Relaxed structures: GaAs/In0.375Al0.3125Ga0.3125As0.625P0.375 on GaAs(001)

Each layer is strained to the substrate's lattice, and an alloy is one quasirandom cell.

Bulk In0.375Al0.3125Ga0.3125As0.625P0.375, strained in its (001) plane (5 Al, 10 As, 5 Ga, 6 In and 6 P atoms), relaxed in r2SCAN+rVV10:
32
Lattice="7.9917 0 0 0 7.9917 0 0 0 11.6428" pbc="T T T"
Al 0.009 3.931 0.745
In 3.99 3.923 0.742
Ga 0.051 0.056 0.759
Ga 3.94 0.077 0.763
P 1.98 0.111 2.131
As 6.009 0.094 2.128
As 1.896 3.901 2.253
As 6.095 3.903 2.254
Al 1.926 1.925 3.638
Ga 6.075 1.954 3.692
In 6.027 6.037 3.74
In 1.968 6.079 3.671
As 3.981 1.896 4.971
P 0.027 1.971 5.085
P 3.973 6.1 5.199
P 0.03 6.002 5.298
Ga 0.046 0.05 6.508
Ga 3.949 0.031 6.54
Al 0.049 3.935 6.507
In 3.954 3.969 6.541
P 1.979 0.103 7.885
As 6.01 0.104 7.882
P 1.887 3.892 7.989
As 6.103 3.899 7.994
Al 1.959 1.967 9.353
Al 6.024 1.959 9.446
In 1.95 6.026 9.37
In 6.032 6.041 9.46
As 3.968 1.895 10.761
As 0.023 1.979 10.878
As 3.964 6.096 10.996
As 0.026 5.998 11.107

A superlattice of the two layers (7 Al, 38 As, 32 Ga, 9 In and 10 P atoms), relaxed in r2SCAN:
96
Lattice="7.9917 0 0 0 7.9917 0 0 0 34.4182" pbc="T T T"
Ga 7.989 0.012 0.725
Ga 0.008 3.958 0.676
Ga 3.99 4 0.706
Ga 3.999 7.974 0.73
As 1.997 0.008 2.136
As 5.996 0.006 2.139
As 1.992 3.976 2.119
As 6.002 3.977 2.106
Ga 5.992 1.999 3.547
Ga 1.99 5.987 3.527
Ga 6.002 5.983 3.524
Ga 1.999 1.996 3.552
As 3.997 5.987 4.938
As 3.997 1.998 4.961
As 7.991 1.998 4.96
As -0.001 5.989 4.953
Ga 0 3.995 6.371
Ga 3.996 3.998 6.365
Ga -0.001 7.989 6.37
Ga 3.996 7.985 6.364
As 2.001 3.996 7.78
As 5.99 3.996 7.78
As 2 7.99 7.785
As 5.992 7.99 7.784
Ga 2.001 2.002 9.199
Ga 5.99 2.001 9.197
Ga 2.001 5.99 9.196
Ga 5.991 5.991 9.195
As 3.997 2.003 10.623
As 7.99 2.011 10.611
As 3.997 5.993 10.616
As 7.99 5.984 10.602
Ga 4 4.002 12.043
Ga 7.987 4.004 12.045
Ga 0.001 7.988 11.995
Ga 3.995 7.99 12.032
As 1.978 7.989 13.423
As 6.013 7.989 13.42
As 2 4.01 13.457
As 5.992 4.011 13.476
Ga 1.981 1.989 14.836
Ga 6.012 1.977 14.848
Ga 1.987 6.016 14.873
Ga 6.005 6.031 14.885
As 3.991 1.914 16.21
As 0.005 2.011 16.283
As 0.005 6.001 16.327
As 3.991 6.102 16.276
Ga 0.041 0.028 17.72
Al 7.989 3.988 17.734
Ga 3.952 0.047 17.765
In 4.005 3.979 17.757
P 1.97 0.088 19.106
As 6.02 0.072 19.124
As 1.891 3.927 19.236
As 6.105 3.932 19.263
Al 1.923 1.925 20.601
Ga 6.085 1.954 20.67
In 1.964 6.082 20.683
In 6.032 6.045 20.768
As 3.98 1.898 21.945
P 0.035 1.972 22.07
P 3.969 6.102 22.207
P 0.034 6.002 22.314
Ga 3.947 0.04 23.533
Ga 0.048 0.056 23.509
Al 0.051 3.93 23.509
In 3.955 3.961 23.537
P 1.98 0.108 24.883
As 6.009 0.108 24.879
P 1.888 3.89 24.99
As 6.105 3.897 24.996
Al 1.958 1.965 26.352
Al 6.027 1.957 26.448
In 1.949 6.029 26.371
In 6.034 6.045 26.464
As 3.966 1.891 27.752
As 0.026 1.968 27.881
As 3.962 6.096 27.999
As 0.029 6.005 28.119
Ga 0.054 0.06 29.434
Ga 3.936 0.082 29.406
Al 0.014 3.923 29.38
In 3.983 3.914 29.377
P 1.997 0.116 30.807
As 5.989 0.104 30.784
As 1.894 3.882 30.896
As 6.095 3.881 30.87
Al 1.939 1.932 32.324
In 6.004 6.012 32.341
In 1.987 6.055 32.313
Ga 6.054 1.965 32.353
P 0.008 1.953 33.735
As 3.99 1.979 33.702
P 0.008 6.006 33.875
P 3.988 5.996 33.853
